Relaxed crystal structures

Ti2CS (P63/mmc), relaxed in PBE:
{"group": "P6_3/mmc", "cell": {"a": 3.203, "c": 11.259}, "sites": [["Ti", "4f", "1/3", "2/3", 0.5991], ["C", "2a", 0, 0, 0], ["S", "2c", "1/3", "2/3", 0.25]]}

TiC (Fm-3m), relaxed in PBE:
{"group": "Fm-3m", "cell": {"a": 4.333}, "sites": [["Ti", "4a", 0, 0, 0], ["C", "4b", 0.5, 0.5, 0.5]]}

Ti3SiC2 (P63/mmc), relaxed in PBE:
{"group": "P6_3/mmc", "cell": {"a": 3.073, "c": 17.726}, "sites": [["Ti", "2a", 0, 0, 0], ["Ti", "4f", "1/3", "2/3", 0.1347], ["Si", "2b", 0, 0, 0.25], ["C", "4f", "1/3", "2/3", 0.5723]]}

Ti3AlC (Pm-3m), relaxed in PBE:
{"group": "Pm-3m", "cell": {"a": 4.179}, "sites": [["Al", "1a", 0, 0, 0], ["C", "1b", 0.5, 0.5, 0.5], ["Ti", "3c", 0, 0.5, 0.5]]}

Ti2B2C (R-3m), relaxed in PBE:
{"group": "R-3m", "cell": {"a": 3.048, "c": 17.193}, "sites": [["C", "3a", 0, 0, 0], ["Ti", "6c", 0, 0, 0.4031], ["B", "6c", 0, 0, 0.1684]]}

Ti3B4C (R-3m), relaxed in PBE:
{"group": "R-3m", "cell": {"a": 3.042, "c": 26.864}, "sites": [["C", "3a", 0, 0, 0], ["Ti", "3b", 0, 0, 0.5], ["Ti", "6c", 0, 0, 0.3779], ["B", "6c", 0, 0, 0.1076], ["B", "6c", 0, 0, 0.2271]]}

Ti3B5C (P-62m), relaxed in PBE:
{"group": "P-62m", "cell": {"a": 5.164, "c": 3.26}, "sites": [["Ti", "3f", 0.6657, 0, 0], ["C", "1b", 0, 0, 0.5], ["B", "2d", "1/3", "2/3", 0.5], ["B", "3g", 0.3238, 0, 0.5]]}

TiSi4C5 (P3m1), relaxed in PBE:
{"group": "P3m1", "cell": {"a": 3.096, "c": 12.788}, "sites": [["Ti", "1a", 0, 0, 0], ["C", "1b", "1/3", "2/3", 0.0728], ["Si", "1b", "1/3", "2/3", 0.2185], ["C", "1c", "2/3", "1/3", 0.2689], ["Si", "1c", "2/3", "1/3", 0.4162], ["C", "1a", 0, 0, 0.4666], ["Si", "1a", 0, 0, 0.614], ["C", "1b", "1/3", "2/3", 0.6643], ["Si", "1b", "1/3", "2/3", 0.8118], ["C", "1c", "2/3", "1/3", 0.8647]]}

Ti2C (Fd-3m), relaxed in PBE:
{"group": "Fd-3m", "origin": 2, "cell": {"a": 8.636}, "sites": [["C", "16c", 0, 0, 0], ["Ti", "32e", 0.2438, 0.2438, 0.2438]]}

ScTiC2 (R-3m), relaxed in PBE:
{"group": "R-3m", "cell": {"a": 3.165, "c": 15.711}, "sites": [["Ti", "3a", 0, 0, 0], ["Sc", "3b", 0, 0, 0.5], ["C", "6c", 0, 0, 0.2568]]}

Ti7B10C2 (P-6m2), relaxed in PBE:
{"group": "P-6m2", "cell": {"a": 3.04, "c": 21.151}, "sites": [["Ti", "1a", 0, 0, 0], ["Ti", "2g", 0, 0, 0.1553], ["Ti", "2h", "1/3", "2/3", 0.2685], ["Ti", "2h", "1/3", "2/3", 0.4239], ["C", "2i", "2/3", "1/3", 0.2119], ["B", "2i", "2/3", "1/3", 0.0753], ["B", "2h", "1/3", "2/3", 0.0766], ["B", "2i", "2/3", "1/3", 0.3486], ["B", "2g", 0, 0, 0.3472], ["B", "1b", 0, 0, 0.5], ["B", "1f", "2/3", "1/3", 0.5]]}
